Relaxed structures: Pca21 HfO2(110) on Fm-3m Rb2SnCl6(110)

2 cells of HfO2(110) on 1 of Rb2SnCl6(110), with [1-10] along [1-10]; the film is strained by −0.5% and −2.1% in the plane and +1.2% along its normal. The learned potential PET-MAD placed the film on the substrate, for up to three pairs of terminations. DFT then relaxed up to 6 Å on each side of the interface, with the rest of the substrate held and the rest of the film rigid, and the same atoms of each slab alone.

The interface (36 Cl, 40 Hf, 80 O, 12 Rb and 6 Sn atoms), relaxed in r2SCAN+rVV10:
174
Lattice="7.087 0 0 0 10.0226 0 0 0 53.76" pbc="T T F"
Cl 1.761 5.017 7.011
Cl 5.324 5.009 7.018
Sn 3.54 5.011 8.641
Cl 3.537 2.56 8.716
Cl 3.547 7.46 8.719
Rb 7.086 2.684 8.856
Rb 0.001 7.34 8.864
Cl 5.377 0.004 10.504
Cl 1.848 5.013 10.453
Cl 5.234 5.009 10.454
Cl 1.707 10.02 10.501
Rb 3.545 2.523 12.249
Rb 3.543 7.499 12.25
Sn 0 0.001 12.26
Cl 0.003 2.447 12.273
Cl 7.081 7.579 12.271
Cl 1.728 0 13.983
Cl 5.359 0 13.983
Cl 1.816 5.011 14.071
Cl 5.271 5.011 14.071
Rb 0 2.506 15.799
Cl 3.543 2.568 15.799
Sn 3.543 5.011 15.799
Rb 0 7.517 15.799
Cl 3.543 7.455 15.799
Cl 1.816 5.011 17.526
Cl 5.271 5.011 17.526
Cl 1.728 0 17.615
Cl 5.359 0 17.615
Sn 0 0 19.342
Cl 0 2.443 19.342
Rb 3.543 2.506 19.342
Rb 3.543 7.517 19.342
Cl 0 7.579 19.342
Cl 1.728 0 21.07
Cl 5.359 0 21.07
Cl 1.816 5.011 21.158
Cl 5.271 5.011 21.158
Cl 3.56 2.547 22.809
Rb 7.067 2.531 22.828
Rb 7.077 7.475 22.812
Sn 3.541 4.979 22.909
Cl 3.518 7.394 22.969
Cl 5.372 0.016 24.508
Cl 1.7 0.113 24.467
Cl 1.815 4.851 24.66
Cl 5.246 4.906 24.673
Cl 0.094 7.505 26.156
Sn 0.019 9.92 26.187
Rb 3.525 2.317 26.375
Cl 6.997 2.297 26.546
Rb 3.276 6.914 27.328
Cl 1.973 9.863 27.722
Cl 5.17 9.653 27.757
O 2.997 2.754 29.905
O 0.17 5.582 29.875
O 2.998 7.78 29.918
O 0.13 0.602 29.98
O 0.223 3.137 30.087
O 0.245 8.16 30.084
Hf 5.681 4.397 30.347
O 3.81 5.275 30.337
Hf 5.666 9.388 30.311
Hf 1.858 4.292 30.394
Hf 1.858 9.38 30.353
O 3.802 0.226 30.544
O 5.269 2.658 31.313
O 5.294 7.618 31.278
Hf 0.082 1.863 31.706
Hf 0.117 6.904 31.69
Hf 3.482 6.918 31.72
Hf 3.488 1.88 31.759
O 1.769 5.62 32.025
O 6.047 0.103 32.137
O 1.736 0.616 32.059
O 1.821 3.149 32.129
O 6.084 5.112 32.112
O 1.827 8.165 32.122
O 3.842 0.637 33.535
O 3.86 5.638 33.511
O 6.631 2.568 33.59
O 6.641 7.576 33.571
O 3.943 8.13 33.648
O 3.94 3.122 33.665
Hf 2.192 4.396 33.826
Hf 2.183 9.402 33.818
Hf 5.576 4.369 33.971
Hf 5.573 9.384 33.964
O 0.402 5.088 34.44
O 0.401 0.069 34.458
O 1.86 2.586 34.895
O 1.864 7.585 34.894
Hf 3.759 1.884 35.402
Hf 3.759 6.895 35.402
Hf 0.095 1.876 35.537
Hf 0.095 6.887 35.537
O 2.732 0.056 35.743
O 5.402 0.616 35.679
O 2.732 5.068 35.743
O 5.402 5.627 35.679
O 5.507 3.138 35.776
O 5.507 8.15 35.776
O 0.442 0.636 37.211
O 3.212 2.553 37.243
O 0.442 5.647 37.211
O 3.212 7.564 37.243
O 0.548 3.126 37.308
O 0.548 8.137 37.308
Hf 5.861 4.379 37.45
Hf 5.861 9.391 37.45
Hf 2.199 4.388 37.581
Hf 2.199 9.399 37.581
O 4.092 0.071 38.11
O 4.092 5.083 38.11
O 5.544 2.584 38.537
O 5.544 7.595 38.537
Hf 0.36 1.884 39.062
Hf 0.36 6.895 39.062
Hf 3.782 1.876 39.197
Hf 3.782 6.887 39.197
O 2.003 0.616 39.339
O 2.003 5.627 39.339
O 6.419 0.056 39.404
O 2.107 3.138 39.435
O 6.419 5.068 39.404
O 2.107 8.15 39.435
O 4.13 0.636 40.871
O 6.899 2.553 40.903
O 4.13 5.647 40.871
O 6.899 7.564 40.903
O 4.235 3.126 40.968
O 4.235 8.137 40.968
Hf 2.461 4.379 41.11
Hf 2.461 9.391 41.11
Hf 5.886 4.388 41.241
Hf 5.886 9.399 41.241
O 0.693 0.071 41.77
O 0.693 5.083 41.77
O 2.149 2.585 42.206
O 2.149 7.596 42.206
Hf 4.063 1.86 42.676
Hf 4.063 6.871 42.676
Hf 0.354 1.894 42.825
Hf 0.354 6.905 42.825
O 5.702 0.616 42.994
O 5.702 5.627 42.994
O 3.005 0.058 43.072
O 5.777 3.135 43.121
O 3.005 5.07 43.072
O 5.777 8.146 43.121
O 0.749 0.669 44.519
O 3.559 2.611 44.534
O 0.749 5.68 44.519
O 3.559 7.622 44.534
O 0.786 3.134 44.61
O 0.786 8.145 44.61
Hf 6.153 4.414 44.925
Hf 6.153 9.426 44.925
Hf 2.443 4.399 44.966
Hf 2.443 9.41 44.966
O 4.342 0.137 45.351
O 4.342 5.148 45.351
O 5.821 2.777 46.237
O 5.821 7.788 46.237
Hf 0.68 1.836 46.261
Hf 3.957 1.903 46.311
Hf 0.68 6.847 46.261
Hf 3.957 6.915 46.311
O 2.315 0.652 46.59
O 2.315 5.664 46.59
O 6.63 0.29 46.695
O 2.387 3.096 46.745
O 6.63 5.301 46.695
O 2.387 8.108 46.745

The strained slab of Pca21 HfO2(110) alone (40 Hf and 80 O atoms), relaxed in r2SCAN+rVV10:
120
Lattice="7.087 0 0 0 10.0226 0 0 0 30.24" pbc="T T F"
O 0.12 0.567 6.702
O 0.12 5.578 6.702
O 2.99 2.774 6.752
O 2.99 7.785 6.752
O 0.217 3.131 6.871
O 0.217 8.142 6.871
Hf 5.646 4.376 7.133
Hf 5.646 9.387 7.133
O 3.793 0.247 7.239
Hf 1.845 4.316 7.182
O 3.793 5.259 7.239
Hf 1.845 9.327 7.182
O 5.272 2.623 8.103
O 5.272 7.634 8.103
Hf 0.082 1.867 8.482
Hf 3.465 1.888 8.528
Hf 0.082 6.878 8.482
Hf 3.465 6.899 8.528
O 1.735 0.605 8.838
O 1.735 5.616 8.838
O 6.056 0.075 8.912
O 1.787 3.148 8.929
O 6.056 5.086 8.912
O 1.787 8.159 8.929
O 3.839 0.612 10.322
O 3.839 5.623 10.322
O 6.615 2.541 10.377
O 6.615 7.552 10.377
O 3.918 3.103 10.454
O 3.918 8.115 10.454
Hf 2.171 4.38 10.62
Hf 2.171 9.391 10.62
Hf 5.556 4.349 10.764
Hf 5.556 9.361 10.764
O 0.381 0.053 11.245
O 0.381 5.064 11.245
O 1.843 2.562 11.694
O 1.843 7.574 11.694
Hf 3.74 1.865 12.199
Hf 3.74 6.876 12.199
Hf 0.075 1.856 12.333
Hf 0.075 6.867 12.333
O 2.712 0.037 12.54
O 5.383 0.596 12.476
O 2.712 5.048 12.54
O 5.383 5.607 12.476
O 5.487 3.119 12.572
O 5.487 8.13 12.572
O 0.423 0.616 14.008
O 3.192 2.533 14.039
O 0.423 5.628 14.008
O 3.192 7.545 14.039
O 0.528 3.107 14.104
O 0.528 8.118 14.104
Hf 5.841 4.36 14.247
Hf 5.841 9.371 14.247
Hf 2.18 4.369 14.378
Hf 2.18 9.38 14.378
O 4.073 0.052 14.906
O 4.073 5.063 14.906
O 5.525 2.564 15.334
O 5.525 7.575 15.334
Hf 0.34 1.865 15.858
Hf 0.34 6.876 15.858
Hf 3.763 1.856 15.993
Hf 3.763 6.867 15.993
O 1.983 0.596 16.136
O 1.983 5.607 16.136
O 6.4 0.037 16.2
O 2.087 3.119 16.232
O 6.4 5.048 16.2
O 2.087 8.13 16.232
O 4.11 0.616 17.668
O 6.879 2.533 17.699
O 4.11 5.628 17.668
O 6.879 7.545 17.699
O 4.216 3.107 17.764
O 4.216 8.118 17.764
Hf 2.441 4.36 17.907
Hf 2.441 9.371 17.907
Hf 5.867 4.369 18.038
Hf 5.867 9.38 18.038
O 0.673 0.052 18.566
O 0.673 5.063 18.566
O 2.13 2.566 19.003
O 2.13 7.577 19.003
Hf 4.043 1.84 19.473
Hf 4.043 6.852 19.473
Hf 0.335 1.874 19.621
Hf 0.335 6.885 19.621
O 5.682 0.596 19.791
O 5.682 5.608 19.791
O 2.986 0.039 19.869
O 5.757 3.115 19.918
O 2.986 5.05 19.869
O 5.757 8.126 19.918
O 0.729 0.649 21.316
O 3.539 2.592 21.331
O 0.729 5.66 21.316
O 3.539 7.603 21.331
O 0.766 3.114 21.406
O 0.766 8.125 21.406
Hf 6.133 4.395 21.722
Hf 6.133 9.406 21.722
Hf 2.423 4.38 21.763
Hf 2.423 9.391 21.763
O 4.323 0.117 22.147
O 4.323 5.129 22.147
O 5.801 2.758 23.033
O 5.801 7.769 23.033
Hf 0.661 1.817 23.057
Hf 3.937 1.884 23.107
Hf 0.661 6.828 23.057
Hf 3.937 6.895 23.107
O 2.295 0.633 23.386
O 2.295 5.644 23.386
O 6.61 0.27 23.491
O 2.368 3.077 23.541
O 6.61 5.282 23.491
O 2.368 8.088 23.541

The interface (36 Cl, 40 Hf, 80 O, 12 Rb and 6 Sn atoms), relaxed in r2SCAN+rVV10:
174
Lattice="7.087 0 0 0 10.0226 0 0 0 53.76" pbc="T T F"
Cl 1.761 5.017 6.676
Cl 5.324 5.009 6.684
Sn 3.54 5.011 8.306
Cl 3.537 2.56 8.381
Cl 3.547 7.46 8.384
Rb 7.086 2.684 8.521
Rb 0.001 7.34 8.528
Cl 1.848 5.013 10.118
Cl 5.234 5.009 10.119
Cl 5.377 0.004 10.169
Cl 1.707 10.02 10.166
Sn 0 0.001 11.925
Cl 0.003 2.447 11.938
Rb 3.545 2.523 11.914
Rb 3.543 7.499 11.915
Cl 7.081 7.579 11.937
Cl 1.728 0 13.648
Cl 5.359 0 13.648
Cl 1.816 5.011 13.736
Cl 5.271 5.011 13.736
Rb 0 2.506 15.464
Cl 3.543 2.568 15.464
Sn 3.543 5.011 15.464
Rb 0 7.517 15.464
Cl 3.543 7.455 15.464
Cl 1.816 5.011 17.191
Cl 5.271 5.011 17.191
Cl 1.728 0 17.28
Cl 5.359 0 17.28
Sn 0 0 19.007
Cl 0 2.443 19.007
Rb 3.543 2.506 19.007
Rb 3.543 7.517 19.007
Cl 0 7.579 19.007
Cl 1.728 0 20.735
Cl 5.359 0 20.735
Cl 1.816 5.011 20.823
Cl 5.271 5.011 20.823
Rb 0.005 2.513 22.547
Rb 0.01 7.503 22.536
Cl 3.542 7.456 22.523
Cl 3.538 2.582 22.558
Sn 3.542 5.019 22.554
Cl 5.496 9.991 24.171
Cl 1.801 5.039 24.283
Cl 5.249 5.031 24.305
Cl 1.787 9.998 24.382
Sn 7.078 0.003 26.04
Rb 3.452 7.591 26.026
Cl 0.006 2.459 26.09
Rb 3.437 2.544 26.082
Cl 7.054 7.557 26.184
Cl 5.152 0.049 27.473
Cl 1.723 -0.001 27.772
O 3.236 2.409 28.912
O 3.232 7.247 28.857
Hf 5.053 1.856 29.733
Hf 5.081 6.871 29.744
O 6.943 3.211 29.803
O 6.956 5.787 29.794
Hf 1.475 1.997 29.854
Hf 1.465 7.074 29.867
O 6.872 8.231 29.889
O 6.86 0.788 29.997
O 4.34 5.066 30.014
O 4.195 0.118 30.083
O 1.889 5.738 31.344
O 1.876 0.731 31.398
O 4.587 2.606 31.466
O 1.953 3.238 31.455
Hf 0.14 4.47 31.452
O 4.542 7.591 31.457
O 1.936 8.251 31.479
Hf 0.116 9.501 31.544
Hf 3.637 4.5 31.765
Hf 3.591 9.515 31.832
O 5.547 5.152 32.339
O 5.497 0.096 32.409
O 6.944 2.645 32.66
O 6.944 7.632 32.679
Hf 1.74 1.99 33.266
Hf 1.735 6.96 33.278
Hf 5.208 1.966 33.419
Hf 5.201 6.972 33.416
O 3.422 5.728 33.526
O 0.76 0.138 33.588
O 3.4 0.736 33.562
O 3.521 3.238 33.626
O 0.779 5.122 33.573
O 3.506 8.234 33.646
O 5.546 0.732 35.063
O 1.228 2.649 35.095
O 5.546 5.743 35.063
O 1.228 7.66 35.095
O 5.652 3.222 35.16
O 5.652 8.233 35.16
Hf 3.877 4.475 35.302
Hf 3.877 9.487 35.302
Hf 0.216 4.484 35.434
Hf 0.216 9.495 35.434
O 2.109 0.167 35.962
O 2.109 5.179 35.962
O 3.561 2.68 36.389
O 3.561 7.691 36.389
Hf 5.463 1.98 36.914
Hf 5.463 6.991 36.914
Hf 1.799 1.972 37.049
Hf 1.799 6.983 37.049
O 0.019 0.712 37.191
O 0.019 5.723 37.191
O 4.436 0.152 37.256
O 0.123 3.234 37.288
O 4.436 5.164 37.256
O 0.123 8.246 37.288
O 2.146 0.732 38.724
O 2.146 5.743 38.724
O 4.915 2.649 38.755
O 2.252 3.222 38.82
O 4.915 7.66 38.755
O 2.252 8.233 38.82
Hf 0.477 4.475 38.962
Hf 0.477 9.487 38.962
Hf 3.903 4.484 39.094
Hf 3.903 9.495 39.094
O 5.796 0.167 39.622
O 5.796 5.179 39.622
O 0.161 2.68 40.049
O 0.161 7.691 40.049
Hf 2.063 1.98 40.574
Hf 2.063 6.991 40.574
Hf 5.486 1.972 40.709
Hf 5.486 6.983 40.709
O 1.036 0.152 40.916
O 3.707 0.712 40.851
O 3.811 3.234 40.948
O 1.036 5.164 40.916
O 3.707 5.723 40.851
O 3.811 8.246 40.948
O 5.83 0.728 42.386
O 1.515 2.649 42.427
O 5.83 5.739 42.386
O 1.515 7.66 42.427
O 5.939 3.226 42.475
O 5.939 8.237 42.475
Hf 4.147 4.466 42.594
Hf 4.147 9.478 42.594
Hf 0.537 4.468 42.735
Hf 0.537 9.479 42.735
O 2.414 0.15 43.338
O 2.414 5.162 43.338
O 3.822 2.647 43.675
O 3.822 7.658 43.675
Hf 5.729 1.989 44.224
Hf 5.729 7 44.224
O 0.328 0.736 44.532
Hf 2.139 1.971 44.544
O 0.328 5.747 44.532
Hf 2.139 6.982 44.544
O 4.788 0.074 44.56
O 0.385 3.224 44.638
O 4.788 5.085 44.56
O 0.385 8.236 44.638
O 5.075 2.546 45.999
O 5.075 7.557 45.999
Hf 0.8 4.542 46.132
Hf 0.8 9.553 46.132
O 2.467 0.701 46.167
O 2.413 3.262 46.216
O 2.467 5.713 46.167
O 2.413 8.273 46.216
Hf 4.314 4.333 46.284
Hf 4.314 9.344 46.284
O 6.149 4.77 47.09
O 6.149 9.781 47.09

The strained slab of Pca21 HfO2(110) alone (40 Hf and 80 O atoms), relaxed in r2SCAN+rVV10:
120
Lattice="7.087 0 0 0 10.0226 0 0 0 32" pbc="T T F"
O 3.196 2.261 6.93
O 3.196 7.271 6.93
Hf 5.029 1.842 7.728
Hf 5.03 6.852 7.728
O 6.928 0.755 7.813
O 6.928 5.766 7.814
Hf 1.456 2.033 7.882
O 6.872 3.204 7.852
Hf 1.456 7.044 7.882
O 6.872 8.215 7.852
O 4.297 0.04 8.027
O 4.297 5.05 8.028
O 1.876 0.72 9.372
O 1.877 5.732 9.372
O 4.543 2.567 9.459
O 1.929 3.243 9.477
Hf 0.113 4.479 9.471
O 4.544 7.579 9.459
O 1.929 8.255 9.477
Hf 0.113 9.491 9.47
Hf 3.613 4.494 9.785
Hf 3.613 9.505 9.784
O 5.52 0.12 10.359
O 5.519 5.131 10.36
O 6.933 2.632 10.659
O 6.933 7.643 10.659
Hf 1.728 1.963 11.271
Hf 1.728 6.975 11.271
Hf 5.198 1.958 11.413
Hf 5.198 6.97 11.413
O 3.405 0.72 11.538
O 3.405 5.731 11.538
O 0.755 0.128 11.58
O 3.511 3.229 11.63
O 0.755 5.139 11.58
O 3.511 8.24 11.63
O 5.537 0.73 13.06
O 1.22 2.647 13.091
O 5.537 5.742 13.06
O 1.22 7.659 13.091
O 5.643 3.221 13.156
O 5.643 8.232 13.156
Hf 3.869 4.474 13.299
Hf 3.869 9.485 13.299
Hf 0.207 4.483 13.43
Hf 0.207 9.494 13.43
O 2.1 0.166 13.959
O 2.1 5.177 13.959
O 3.552 2.678 14.386
O 3.552 7.689 14.386
Hf 5.454 1.979 14.911
Hf 5.454 6.99 14.911
Hf 1.79 1.97 15.045
Hf 1.79 6.982 15.045
O 0.011 0.71 15.188
O 0.011 5.722 15.188
O 4.427 0.151 15.252
O 0.115 3.233 15.284
O 4.427 5.162 15.252
O 0.115 8.244 15.284
O 2.138 0.73 16.72
O 2.138 5.742 16.72
O 4.907 2.647 16.751
O 2.243 3.221 16.816
O 4.907 7.659 16.751
O 2.243 8.232 16.816
Hf 0.469 4.474 16.959
Hf 0.469 9.485 16.959
Hf 3.894 4.483 17.09
Hf 3.894 9.494 17.09
O 5.787 0.166 17.619
O 5.787 5.177 17.619
O 0.153 2.678 18.046
O 0.153 7.689 18.046
Hf 2.055 1.979 18.571
Hf 2.055 6.99 18.571
Hf 5.477 1.97 18.705
Hf 5.477 6.982 18.705
O 3.698 0.71 18.848
O 3.698 5.722 18.848
O 1.028 0.151 18.912
O 3.802 3.233 18.944
O 1.028 5.162 18.912
O 3.802 8.244 18.944
O 5.821 0.726 20.382
O 1.506 2.648 20.423
O 5.821 5.737 20.382
O 1.506 7.659 20.423
O 5.93 3.225 20.472
O 5.93 8.236 20.472
Hf 4.138 4.465 20.591
Hf 4.138 9.476 20.591
Hf 0.528 4.466 20.731
Hf 0.528 9.477 20.731
O 2.405 0.149 21.334
O 2.405 5.16 21.334
O 3.813 2.646 21.672
O 3.813 7.657 21.672
Hf 5.72 1.988 22.22
Hf 5.72 6.999 22.22
O 0.319 0.735 22.528
Hf 2.131 1.97 22.541
O 0.319 5.746 22.528
Hf 2.131 6.981 22.541
O 4.779 0.073 22.557
O 0.377 3.223 22.635
O 4.779 5.084 22.557
O 0.377 8.234 22.635
O 5.066 2.544 23.995
O 5.066 7.556 23.995
Hf 0.792 4.541 24.129
Hf 0.792 9.552 24.129
O 2.459 0.7 24.163
O 2.404 3.261 24.212
O 2.459 5.711 24.163
O 2.404 8.272 24.212
Hf 4.306 4.332 24.28
Hf 4.306 9.343 24.28
O 6.14 4.769 25.086
O 6.14 9.78 25.086
